Relaxed structures from a DFT study of interstitial H near the interface of HfO2/SiO2 on Si0.5Ge0.5(001) strained to Si

They can include metastable forms and reference structures, such as a clean host or a free molecule. Learned potentials proposed many of the starting structures, and made any amorphous part.

A periodic cell (Ge40H5Hf33O130Si82, charge +1), relaxed in r2SCAN:
290
Lattice="10.8885 0 0 0 10.8885 0 1.0953 -0.3708 38.3968" pbc="T T T"
O 2.845 2.73 0.013
O 8.309 8.108 0.064
Si 9.459 9.255 0.144
Si 4.032 3.844 0.163
Si 1.968 7.035 0.243
Si 4.034 9.419 0.229
Si 1.591 1.722 0.267
Si 7.21 6.948 0.348
Si 7.483 1.792 0.427
Si 9.116 3.6 0.437
Si 0.201 8.089 1.441
Si 2.829 0.075 1.494
Si 5.644 2.732 1.544
Ge 5.599 8.206 1.532
Si 8.474 0.027 1.572
Si 3.024 5.47 1.58
Ge 0.07 2.778 1.677
Si 8.306 5.392 1.683
Si 4.251 1.362 2.91
Si 9.76 6.771 2.938
Ge 1.54 9.497 2.885
Ge 7.013 9.584 2.942
Ge 1.549 4.177 2.979
Ge 4.316 6.822 3.031
Ge 9.748 1.301 3.11
Ge 6.927 4.071 3.067
Si 5.581 0.005 4.343
Si 2.912 2.725 4.305
Si 8.382 8.152 4.293
Si 8.356 2.717 4.42
Si 0.168 5.471 4.409
Si 2.921 8.206 4.356
Ge 5.633 5.467 4.498
Ge 0.256 10.82 4.451
Ge 6.977 1.338 5.759
Ge 1.613 1.389 5.806
Ge 4.187 4.072 5.798
Si 9.721 4.079 5.792
Ge 1.571 6.826 5.758
Ge 7.068 6.858 5.826
Si 4.272 9.533 5.775
Ge 9.673 9.484 5.788
Si 2.954 0.001 7.193
Si 8.354 0.006 7.169
Ge 5.614 2.719 7.18
Si 11.058 2.714 7.186
Si 8.396 5.433 7.197
Si 2.9 5.483 7.194
Ge 11.073 8.144 7.208
Si 5.616 8.18 7.19
Si 9.696 1.347 8.565
Ge 4.267 1.368 8.632
Ge 1.558 4.092 8.572
Ge 6.996 4.096 8.596
Si 4.276 6.797 8.58
Ge 9.706 6.786 8.647
Ge 1.569 9.539 8.599
Ge 7.023 9.528 8.582
Ge 5.682 0.017 10.032
Si 11.011 -0.028 9.957
Si 8.34 2.684 9.963
Si 2.949 2.796 9.997
Si 5.593 5.432 9.99
Si 2.947 8.152 9.971
Si 8.363 8.185 10.023
Ge 11.091 5.42 10.059
Ge 1.55 1.356 11.238
Ge 9.629 4.045 11.4
Ge 1.614 6.822 11.434
Ge 6.979 6.789 11.372
Ge 4.293 9.513 11.394
Si 9.696 9.528 11.428
Ge 7.03 1.392 11.5
Si 4.302 4.102 11.457
Si 2.93 0.079 12.649
Ge 11.049 2.623 12.705
Si 8.295 5.437 12.8
Si 11.077 8.178 12.78
Si 8.357 -0.046 12.886
Si 5.62 2.742 12.901
Si 2.987 5.48 12.854
Ge 5.653 8.143 12.872
Ge 1.554 4.029 14.042
Ge 1.631 9.582 14.036
Si 9.732 6.773 14.115
Si 4.236 1.303 14.176
Ge 9.742 1.277 14.262
Ge 6.978 4.119 14.335
Ge 4.244 6.864 14.394
Ge 7 9.546 14.403
Si 2.61 2.451 15.418
Si 10.903 5.19 15.363
Si 0.527 0.142 15.507
Si 8.7 2.961 15.516
Si 3.286 8.774 15.528
Si 5.059 10.43 15.526
Si 8.232 7.83 15.584
Si 5.894 5.788 15.691
O 1.564 1.311 15.996
O 9.815 4.091 15.977
O 7.138 6.786 16.168
H 0.751 5.872 16.449
O 3.064 3.274 16.744
O 8.154 2.191 16.847
H 5.341 0 16.916
O 11.114 10.137 16.903
O 2.51 8.684 17.008
H 9.654 9.052 17.05
O 5.147 5.455 17.09
O 9.112 8.229 17.202
Si 1.325 9.359 17.887
O 6.454 3.548 18.23
Si 2.588 3.388 18.291
O 9.998 5.899 18.284
Si 7.834 2.711 18.35
O 1.054 3.982 18.374
Si 5.313 4.665 18.484
Si 9.879 7.457 18.61
O 11.294 8.213 18.592
O 9.211 3.464 18.819
O 2.681 1.927 18.945
O 3.808 4.248 18.953
Si 10.491 4.47 18.972
O 1.963 10.304 19.009
O 7.429 1.49 19.298
O 5.959 5.58 19.645
Si 2.069 0.785 19.892
O 9.014 7.755 19.943
O 11.447 1.281 20.234
O 6.664 10.062 20.318
O 10.716 4.774 20.525
Si 7.522 0.541 20.596
O 9.125 0.264 20.751
O 2.929 0.57 21.227
Si 6.407 5.197 21.16
Si 10.375 1.039 21.399
O 7.851 4.531 21.405
Si 9.21 8.014 21.567
Hf 5.998 8.811 21.679
O 5.301 4.163 21.776
O 6.418 6.677 21.844
O 10.414 8.953 21.859
O 7.079 1.207 21.985
O 3.262 5.754 21.994
O 10.033 2.434 22.223
Hf 9.735 4.474 22.172
O 4.145 8.227 22.164
O 9.33 6.595 22.39
O 7.885 8.603 22.386
O 2.877 3.136 22.505
Si 3.904 4.368 22.533
O 1.555 7.689 22.485
O 11.004 0.275 22.681
Si 3.025 7.187 22.695
O 5.374 10.297 22.922
Hf 3.174 1.034 23.147
O 11.313 4.819 23.468
Hf 0.702 9.232 23.455
O 2.585 9.95 23.623
Hf 7.604 6.654 23.676
Hf 6.591 0.855 23.887
O 4.923 1.973 23.932
O 1.595 1.807 24.055
O 6.49 5.026 24.141
O 3.852 4.612 24.185
Hf 10.443 1.535 24.313
O 8.42 1.986 24.333
O 8.881 4.874 24.265
O 5.895 7.639 24.348
O 3.369 7.223 24.368
Hf 1.86 3.826 24.507
Hf 4.442 9.208 24.481
O 11.479 7.828 24.989
Hf 10.45 6.031 25.074
O 8.758 7.461 25.119
O 10.654 10.595 25.072
O 6.234 10.152 25.23
Hf 7.516 3.614 25.34
Hf 5.057 5.935 25.31
O 3.729 0.337 25.381
O 11.016 3.082 25.588
O 1.403 5.481 25.794
O 6.601 1.677 25.885
Hf 4.563 2.206 26.072
O 2.733 3.006 26.224
O 5.605 4.02 26.245
Hf 2.173 7.318 26.346
O 3.734 8.774 26.373
O 6.722 6.273 26.638
O 3.779 6.029 26.832
O 9.811 5.994 26.941
O 8.616 9.771 26.856
Hf 6.829 -0.251 27.103
Hf 8.317 7.59 27.121
Hf 10.535 10.416 27.13
O 1.471 0.775 27.176
O 8.016 3.759 27.227
O 1.297 9.117 27.201
Hf 3.03 10.473 27.248
O 9.94 1.453 27.353
Hf 0.956 2.714 27.495
O 4.712 0.875 27.68
O 6.518 8.802 27.887
Hf 6.529 4.915 28.215
O 1.963 6.901 28.401
O 9.99 7.945 28.353
O 7.288 1.13 28.523
O 10.408 3.913 28.53
O 2.265 3.785 28.645
Hf 8.895 2.493 28.708
O 4.929 3.649 28.755
Hf 3.395 5.469 28.821
O 8.038 6.175 28.871
Hf 9.97 5.851 29.089
O 5.245 6.375 29.17
O 2.782 9.723 29.201
O 10.637 10.333 29.206
Hf 0.849 8.509 29.315
Hf 5.622 1.879 29.538
O 0.944 1.865 29.669
O 7.319 3.472 29.728
Hf 5.79 8.315 29.722
O 5.435 10.473 29.98
O 3.753 1.502 30.22
O 11.088 6.931 30.444
Hf 2.378 2.962 30.529
O 9.298 1.881 30.599
O 2.934 5.104 30.706
O 7.404 8.188 30.7
Hf 3.636 10.357 30.849
Hf 10.92 0.488 30.918
O 9.555 4.668 31.06
O 4.422 8.46 31.211
O 0.927 9.357 31.22
O 5.868 2.509 31.564
Hf 7.948 3.243 31.725
O 1.967 0.855 31.924
O 1.073 3.687 31.971
Si 10.594 4.5 32.279
Si 7.729 8.396 32.27
O 3.517 3.373 32.4
O 7.094 4.925 32.404
O 9.189 7.836 32.539
Hf 11.181 7.864 32.479
O 9.897 0.093 32.603
O 2.412 7.207 32.586
O 7.479 9.946 32.63
Si 4.85 2.597 32.842
Hf 2.532 5.179 32.787
O 7.818 1.7 32.95
O 11.252 5.807 32.95
O 3.231 9.832 33.017
O 6.515 7.586 33.086
Si 8.421 0.241 33.244
O 4.283 1.109 33.204
Si 2.768 0.47 33.313
O 4.741 5.937 33.267
Hf 4.074 7.945 33.287
O 9.775 3.573 33.372
Si 6.391 5.932 33.42
O 5.455 3.314 34.176
O 11.214 8.713 34.269
O 1.943 0.769 34.631
O 2.454 5.188 34.747
O 7.2 5.832 34.835
O 8.275 0.056 34.867
Si 9.996 3.422 35.036
O 3.434 7.604 35.144
O 11.52 2.868 35.385
O 8.798 2.503 35.573
O 9.663 4.906 35.569
O 9.275 7.458 35.579
O 3.5 2.534 35.654
Si 5.127 2.79 35.703
Si 10.774 8.127 35.699
O 6.206 1.558 35.837
Si 1.97 1.945 35.757
Si 8.51 6.044 35.786
Si 2.459 6.44 35.767
Si 7.819 1.234 35.874
O 11.841 6.968 36.062
O 10.833 9.205 36.949
O 5.46 3.784 36.958
O 1.881 1.243 37.217
O 2.886 5.867 37.231
O 7.91 5.941 37.294
O 8.153 0.771 37.377
H 5.738 9.598 37.385
H 10.69 3.65 37.503
O 4.008 7.93 38.213

A periodic cell (Ge40H5Hf33O130Si82, charge +1), relaxed in r2SCAN:
290
Lattice="10.8885 0 0 0 10.8885 0 1.0953 -0.3708 38.3968" pbc="T T T"
O 2.841 2.747 0.007
O 8.304 8.125 0.057
Si 9.457 9.268 0.144
Si 4.031 3.857 0.164
Si 1.966 7.049 0.245
Si 4.029 9.434 0.23
Si 1.59 1.737 0.268
Si 7.208 6.963 0.347
Si 7.482 1.806 0.429
Si 9.113 3.615 0.437
Si 0.198 8.103 1.442
Si 2.826 0.089 1.496
Si 5.641 2.745 1.544
Ge 5.596 8.221 1.532
Si 8.472 0.042 1.574
Si 3.023 5.485 1.58
Ge 0.067 2.793 1.675
Si 8.303 5.408 1.682
Si 4.247 1.378 2.911
Si 9.755 6.788 2.939
Ge 1.534 9.514 2.887
Ge 7.008 9.599 2.943
Ge 1.545 4.193 2.979
Ge 4.311 6.839 3.032
Ge 9.745 1.319 3.112
Ge 6.922 4.087 3.066
Si 5.576 0.022 4.345
Si 2.908 2.742 4.305
Si 8.377 8.168 4.295
Si 8.351 2.735 4.421
Si 0.163 5.489 4.409
Si 2.916 8.223 4.358
Ge 5.628 5.482 4.498
Ge 0.25 10.838 4.453
Ge 1.608 1.409 5.806
Ge 6.971 1.356 5.76
Ge 4.181 4.088 5.799
Si 9.714 4.1 5.794
Ge 1.563 6.844 5.759
Ge 7.06 6.875 5.826
Ge 9.666 9.502 5.79
Si 4.265 9.552 5.777
Si 2.947 0.021 7.196
Si 8.345 0.024 7.172
Ge 5.609 2.737 7.183
Si 11.051 2.734 7.184
Si 2.894 5.501 7.194
Si 8.388 5.455 7.202
Si 5.61 8.198 7.19
Ge 11.066 8.163 7.211
Ge 4.264 1.385 8.635
Si 9.689 1.368 8.563
Ge 1.549 4.113 8.571
Ge 6.989 4.115 8.601
Si 4.267 6.817 8.58
Ge 7.014 9.544 8.585
Ge 1.56 9.56 8.602
Ge 9.692 6.814 8.653
Ge 5.672 0.027 10.039
Si 10.998 -0.007 9.957
Si 8.335 2.701 9.967
Si 2.942 2.815 9.994
Si 5.587 5.457 9.992
Si 2.941 8.176 9.972
Si 8.354 8.213 10.039
Ge 11.077 5.442 10.054
Ge 1.548 1.37 11.231
Ge 9.618 4.071 11.4
Ge 6.965 6.814 11.383
Ge 1.588 6.857 11.423
Ge 4.29 9.521 11.409
Si 9.68 9.571 11.448
Ge 7.031 1.397 11.5
Si 4.291 4.124 11.452
Si 2.915 0.087 12.65
Ge 11.042 2.639 12.691
Si 2.967 5.518 12.829
Si 8.29 5.464 12.804
Si 11.059 8.213 12.783
Si 8.342 -0.016 12.935
Si 5.613 2.747 12.876
Ge 5.66 8.173 12.903
Ge 1.557 4.046 14.016
Si 9.686 6.842 14.119
Ge 1.608 9.614 14.052
Si 4.239 1.311 14.157
Ge 9.759 1.329 14.288
Ge 6.951 4.126 14.312
Ge 4.204 6.883 14.383
Ge 7.014 9.54 14.465
Si 10.911 5.254 15.285
Si 2.636 2.486 15.389
Si 0.538 0.183 15.544
Si 8.7 3.033 15.515
Si 3.268 8.792 15.534
Si 5.048 10.444 15.527
Si 5.83 5.766 15.656
Si 8.234 7.835 15.719
O 1.571 1.38 15.968
O 9.748 4.258 16.035
O 7.067 6.754 16.084
H 0.743 5.91 16.409
O 3.101 3.287 16.732
H 5.289 0.037 16.919
O 8.21 2.236 16.856
O 2.514 8.675 17.022
O 11.2 10.237 16.952
O 5.131 5.406 17.084
O 8.946 8.008 17.23
H 9.591 5.478 17.403
Si 1.307 9.34 17.887
Si 2.668 3.307 18.287
O 6.565 3.608 18.268
O 9.96 5.799 18.264
Si 7.885 2.69 18.369
O 1.131 3.925 18.435
Si 5.352 4.657 18.487
Si 9.786 7.543 18.514
O 11.267 8.143 18.517
O 2.718 1.819 18.879
O 9.302 3.379 18.878
O 3.884 4.14 18.982
Si 10.592 4.34 19.074
O 1.936 10.202 19.096
O 7.431 1.473 19.289
O 5.945 5.606 19.651
Si 2.093 0.727 19.887
O 9.043 7.684 19.942
O 0.609 1.305 20.24
O 6.699 10.045 20.309
Si 7.556 0.522 20.586
O 10.757 4.84 20.558
O 9.165 0.272 20.714
O 2.966 0.566 21.224
Si 6.422 5.205 21.155
Si 10.405 1.045 21.385
O 7.874 4.541 21.377
Si 9.241 7.995 21.555
Hf 6.022 8.807 21.673
O 5.332 4.162 21.783
O 10.437 8.947 21.838
O 6.436 6.678 21.851
O 7.124 1.186 21.98
O 3.29 5.753 21.992
O 10.054 2.444 22.198
Hf 9.735 4.474 22.205
O 4.167 8.229 22.172
O 9.356 6.592 22.406
O 7.914 8.594 22.372
O 2.901 3.137 22.502
Si 3.93 4.367 22.534
O 1.577 7.683 22.484
O 11.011 0.275 22.673
Si 3.047 7.185 22.695
O 5.402 10.294 22.916
Hf 3.195 1.035 23.141
Hf 0.719 9.229 23.443
O 11.333 4.817 23.469
O 2.599 9.951 23.616
Hf 7.621 6.666 23.681
Hf 6.616 0.853 23.881
O 4.949 1.971 23.923
O 1.61 1.808 24.043
O 6.516 5.032 24.145
O 3.875 4.61 24.185
Hf 10.464 1.53 24.312
O 8.444 1.993 24.324
O 8.903 4.869 24.255
O 3.39 7.221 24.368
O 5.915 7.645 24.352
Hf 1.881 3.824 24.507
Hf 4.459 9.21 24.473
O 11.498 7.829 24.983
Hf 10.472 6.035 25.075
O 8.778 7.463 25.123
O 10.671 10.594 25.068
O 6.251 10.158 25.228
Hf 7.532 3.612 25.344
Hf 5.076 5.937 25.312
O 3.745 0.34 25.371
O 11.037 3.079 25.586
O 1.423 5.483 25.792
O 6.625 1.681 25.878
Hf 4.583 2.204 26.064
O 2.753 3.003 26.22
O 5.622 4.019 26.243
Hf 2.192 7.32 26.345
O 3.752 8.778 26.366
O 6.739 6.276 26.64
O 3.798 6.031 26.832
O 9.83 5.994 26.939
O 8.632 9.773 26.854
Hf 6.845 -0.248 27.103
Hf 8.334 7.593 27.126
Hf 10.551 10.417 27.13
O 1.486 0.775 27.17
O 8.034 3.763 27.226
O 1.314 9.118 27.197
Hf 3.046 10.475 27.244
O 9.954 1.454 27.35
Hf 0.972 2.714 27.496
O 4.73 0.877 27.672
O 6.533 8.806 27.886
Hf 6.547 4.918 28.219
O 10.007 7.948 28.349
O 1.982 6.904 28.398
O 7.302 1.135 28.52
O 10.424 3.914 28.527
O 2.282 3.787 28.641
Hf 8.912 2.494 28.709
O 4.946 3.656 28.757
Hf 3.413 5.47 28.823
O 8.057 6.179 28.87
Hf 9.989 5.852 29.09
O 5.262 6.38 29.171
O 2.798 9.728 29.197
O 10.653 10.335 29.203
Hf 0.867 8.511 29.314
Hf 5.636 1.883 29.539
O 0.957 1.867 29.663
O 7.336 3.476 29.726
Hf 5.801 8.321 29.722
O 5.449 10.481 29.979
O 3.765 1.508 30.214
O 11.105 6.934 30.44
Hf 2.389 2.967 30.529
O 9.314 1.884 30.597
O 2.944 5.108 30.703
O 7.416 8.195 30.697
Hf 3.648 10.364 30.848
Hf 10.933 0.491 30.918
O 9.57 4.674 31.055
O 4.433 8.468 31.209
O 0.942 9.362 31.217
O 5.88 2.515 31.561
Hf 7.961 3.249 31.727
O 1.979 0.862 31.92
O 1.084 3.691 31.97
Si 10.606 4.506 32.277
Si 7.742 8.399 32.268
O 3.528 3.378 32.396
O 7.103 4.93 32.4
O 9.202 7.837 32.532
Hf 11.194 7.87 32.481
O 9.909 0.096 32.601
O 2.423 7.213 32.584
O 7.493 9.949 32.63
Si 4.861 2.603 32.841
Hf 2.544 5.185 32.789
O 7.829 1.703 32.944
O 11.264 5.813 32.948
O 3.24 9.838 33.014
O 6.526 7.59 33.081
Si 8.433 0.245 33.244
O 4.294 1.114 33.197
Si 2.778 0.477 33.311
O 4.75 5.943 33.264
Hf 4.084 7.952 33.289
O 9.781 3.582 33.367
Si 6.4 5.937 33.418
O 5.464 3.322 34.174
O 11.219 8.723 34.266
O 1.95 0.778 34.626
O 2.464 5.196 34.746
O 7.207 5.838 34.832
O 8.283 0.065 34.866
Si 10.002 3.431 35.034
O 3.441 7.611 35.141
O 11.526 2.877 35.378
O 3.506 2.541 35.646
O 8.801 2.511 35.566
O 9.669 4.915 35.564
O 9.28 7.467 35.572
Si 5.132 2.798 35.703
Si 10.778 8.138 35.699
O 6.212 1.565 35.832
Si 1.976 1.954 35.755
Si 8.516 6.053 35.786
Si 2.465 6.449 35.768
Si 7.825 1.242 35.874
O 11.846 6.976 36.054
O 10.837 9.214 36.947
O 5.464 3.793 36.955
O 1.884 1.253 37.213
O 2.888 5.878 37.232
O 7.913 5.953 37.291
O 8.158 0.783 37.376
H 5.731 9.614 37.385
H 10.684 3.662 37.5
O 4.002 7.945 38.21

A periodic cell (Ge40H5Hf33O130Si82, net moment 1 μB), relaxed in r2SCAN:
290
Lattice="10.8885 0 0 0 10.8885 0 1.0953 -0.3708 38.3968" pbc="T T T"
O 8.319 8.122 0.04
Si 9.468 9.269 0.147
Si 4.04 3.858 0.166
Si 4.042 9.435 0.236
Si 1.601 1.739 0.271
Si 1.979 7.053 0.252
Si 7.492 1.807 0.436
Si 9.124 3.616 0.44
Si 7.22 6.967 0.35
Si 0.209 8.107 1.446
Si 2.836 0.09 1.499
Si 5.65 2.748 1.548
Ge 5.61 8.224 1.538
Si 8.486 0.042 1.576
Si 3.035 5.485 1.583
Ge 0.081 2.797 1.679
Si 8.314 5.41 1.684
Si 4.257 1.381 2.913
Si 9.765 6.79 2.942
Ge 1.544 9.518 2.894
Ge 7.025 9.603 2.949
Ge 1.557 4.197 2.985
Ge 4.325 6.84 3.037
Ge 9.758 1.32 3.115
Ge 6.932 4.091 3.071
Si 5.585 0.023 4.344
Si 2.921 2.744 4.309
Si 8.392 8.17 4.3
Si 8.362 2.736 4.423
Si 0.171 5.49 4.413
Si 2.927 8.224 4.359
Ge 5.642 5.487 4.508
Ge 0.263 10.843 4.463
Ge 1.623 1.415 5.818
Ge 6.979 1.358 5.763
Ge 4.192 4.091 5.806
Si 9.721 4.102 5.799
Ge 1.572 6.848 5.763
Ge 7.074 6.883 5.837
Ge 9.677 9.504 5.799
Si 4.274 9.555 5.779
Si 2.963 0.019 7.202
Si 8.351 0.024 7.177
Ge 5.617 2.738 7.191
Si 11.053 2.736 7.192
Si 2.901 5.502 7.199
Si 8.398 5.454 7.211
Si 5.611 8.203 7.198
Ge 11.077 8.166 7.221
Ge 4.27 1.387 8.645
Si 9.689 1.373 8.566
Ge 1.551 4.118 8.577
Ge 6.995 4.12 8.609
Si 4.269 6.823 8.584
Ge 1.574 9.568 8.607
Ge 7.014 9.552 8.591
Ge 9.697 6.819 8.66
Si 10.991 -0.012 9.951
Si 8.339 2.7 9.967
Si 2.943 2.816 9.995
Si 5.581 5.455 9.993
Si 2.951 8.18 9.972
Si 8.355 8.22 10.036
Ge 5.677 0.032 10.051
Ge 11.082 5.449 10.062
Ge 1.544 1.367 11.228
Ge 9.618 4.073 11.4
Ge 6.964 6.819 11.38
Ge 1.592 6.871 11.432
Ge 4.292 9.521 11.418
Si 9.668 9.584 11.447
Ge 7.039 1.405 11.516
Si 4.287 4.123 11.459
Si 2.909 0.084 12.648
Ge 11.036 2.637 12.688
Si 2.966 5.517 12.829
Si 8.287 5.464 12.796
Si 11.041 8.224 12.781
Si 8.347 -0.023 12.943
Si 5.597 2.75 12.881
Ge 5.659 8.177 12.91
Ge 1.55 4.048 14.013
Si 9.667 6.851 14.112
Ge 1.594 9.62 14.053
Si 4.222 1.315 14.156
Ge 9.749 1.337 14.293
Ge 6.941 4.139 14.305
Ge 4.189 6.893 14.382
Ge 7.013 9.553 14.471
Si 10.896 5.265 15.266
Si 2.624 2.488 15.382
Si 0.526 0.191 15.544
Si 8.694 3.056 15.501
Si 3.251 8.796 15.531
Si 5.021 10.44 15.512
Si 5.817 5.774 15.648
Si 8.221 7.838 15.707
O 1.552 1.394 15.978
O 9.741 4.276 16.053
O 7.043 6.771 16.089
H 0.731 5.925 16.389
O 3.1 3.284 16.73
O 8.195 2.261 16.846
H 5.271 0.032 16.904
O 2.492 8.655 17.024
O 11.191 10.244 16.959
O 5.134 5.393 17.084
O 8.936 8.005 17.228
H 9.613 5.457 17.378
Si 1.295 9.335 17.882
Si 2.665 3.303 18.278
O 6.559 3.602 18.312
O 9.953 5.789 18.255
Si 7.883 2.688 18.364
O 1.128 3.92 18.439
Si 5.343 4.655 18.488
Si 9.776 7.532 18.503
O 11.252 8.145 18.527
O 2.716 1.816 18.88
O 9.301 3.368 18.889
O 3.876 4.136 18.986
Si 10.586 4.338 19.065
O 1.929 10.193 19.098
O 7.444 1.453 19.272
O 5.925 5.612 19.657
Si 2.091 0.719 19.879
O 9.036 7.663 19.941
O 0.608 1.3 20.241
O 6.701 10.035 20.304
Si 7.558 0.513 20.573
O 10.748 4.838 20.553
O 9.164 0.258 20.719
O 2.961 0.563 21.222
Si 6.413 5.197 21.151
Si 10.404 1.037 21.381
O 7.866 4.538 21.379
Si 9.237 7.981 21.548
Hf 6.02 8.795 21.661
O 5.328 4.152 21.786
O 10.43 8.935 21.841
O 6.427 6.666 21.858
O 7.121 1.181 21.967
O 3.288 5.745 21.997
O 10.052 2.435 22.198
Hf 9.731 4.466 22.195
O 4.165 8.222 22.179
O 9.355 6.583 22.41
O 7.909 8.58 22.366
O 2.893 3.132 22.503
Si 3.927 4.357 22.536
O 1.574 7.674 22.484
O 11.01 0.266 22.671
Si 3.044 7.177 22.697
O 5.412 10.278 22.907
Hf 3.19 1.029 23.137
Hf 0.716 9.222 23.439
O 11.327 4.808 23.467
O 2.596 9.944 23.611
Hf 7.616 6.655 23.678
Hf 6.62 0.845 23.868
O 4.953 1.962 23.908
O 1.604 1.801 24.043
O 6.509 5.022 24.149
O 3.874 4.597 24.189
Hf 10.46 1.524 24.307
O 8.441 1.986 24.319
O 8.897 4.862 24.256
O 3.386 7.211 24.369
O 5.912 7.634 24.358
Hf 1.876 3.815 24.506
Hf 4.458 9.204 24.466
O 11.493 7.825 24.981
Hf 10.467 6.03 25.069
O 8.772 7.458 25.119
O 10.669 10.588 25.067
O 6.243 10.153 25.225
Hf 7.525 3.603 25.342
Hf 5.072 5.93 25.315
O 3.74 0.334 25.362
O 11.031 3.072 25.585
O 1.417 5.479 25.788
O 6.62 1.677 25.87
Hf 4.572 2.198 26.041
O 2.742 3.002 26.227
O 5.616 4.014 26.253
Hf 2.187 7.316 26.343
O 3.747 8.771 26.362
O 6.734 6.275 26.642
O 3.792 6.027 26.834
O 9.827 5.994 26.936
O 8.626 9.773 26.851
Hf 6.832 -0.247 27.097
Hf 8.33 7.594 27.121
Hf 10.546 10.412 27.127
O 1.482 0.771 27.172
O 8.031 3.761 27.225
O 1.31 9.115 27.195
Hf 3.047 10.474 27.235
O 9.951 1.45 27.351
Hf 0.971 2.711 27.495
O 4.733 0.878 27.665
O 6.531 8.805 27.884
Hf 6.544 4.918 28.219
O 10.005 7.951 28.343
O 1.977 6.902 28.397
O 7.299 1.136 28.517
O 10.421 3.913 28.525
O 2.275 3.79 28.643
Hf 8.909 2.493 28.704
O 4.937 3.675 28.779
Hf 3.415 5.469 28.825
O 8.056 6.178 28.869
Hf 9.989 5.852 29.083
O 5.261 6.386 29.171
O 2.797 9.726 29.193
O 10.651 10.334 29.203
Hf 0.866 8.511 29.31
Hf 5.632 1.886 29.529
O 0.957 1.867 29.664
O 7.335 3.476 29.723
Hf 5.8 8.325 29.72
O 5.446 10.484 29.977
O 3.762 1.508 30.207
O 11.101 6.936 30.436
Hf 2.389 2.969 30.528
O 9.313 1.884 30.594
O 2.937 5.112 30.705
O 7.416 8.2 30.695
Hf 3.645 10.365 30.844
Hf 10.933 0.491 30.915
O 9.571 4.672 31.054
O 4.432 8.47 31.207
O 0.945 9.361 31.215
O 5.88 2.514 31.557
Hf 7.961 3.248 31.723
O 1.98 0.861 31.918
O 1.084 3.688 31.972
Si 10.607 4.504 32.276
Si 7.743 8.401 32.266
O 3.531 3.379 32.392
O 7.104 4.931 32.396
O 9.204 7.838 32.527
Hf 11.196 7.87 32.48
O 9.91 0.098 32.599
O 2.424 7.212 32.583
O 7.495 9.95 32.631
Si 4.864 2.603 32.838
Hf 2.545 5.184 32.791
O 7.83 1.702 32.939
O 11.266 5.812 32.944
O 3.241 9.838 33.013
O 6.529 7.59 33.078
Si 8.435 0.247 33.245
O 4.295 1.113 33.191
Si 2.78 0.477 33.31
O 4.753 5.944 33.262
Hf 4.085 7.952 33.289
O 9.782 3.582 33.366
Si 6.404 5.937 33.417
O 5.468 3.321 34.17
O 11.22 8.726 34.262
O 1.953 0.779 34.624
O 2.47 5.2 34.746
O 7.213 5.839 34.828
O 8.287 0.068 34.866
Si 10.006 3.433 35.036
O 3.444 7.614 35.138
O 11.531 2.877 35.371
O 3.51 2.543 35.635
O 8.803 2.514 35.561
O 9.673 4.919 35.56
O 9.284 7.469 35.563
Si 5.137 2.8 35.703
Si 10.781 8.141 35.699
O 6.216 1.565 35.826
Si 1.981 1.954 35.756
Si 8.52 6.056 35.788
Si 2.469 6.451 35.772
Si 7.829 1.244 35.879
O 11.848 6.976 36.042
O 10.847 9.216 36.942
O 5.471 3.796 36.95
O 1.893 1.255 37.211
O 2.892 5.885 37.233
O 7.919 5.957 37.29
O 8.165 0.788 37.377
H 5.743 9.614 37.389
H 10.688 3.657 37.498
O 4.019 7.943 38.204
O 3.948 2.375 38.387
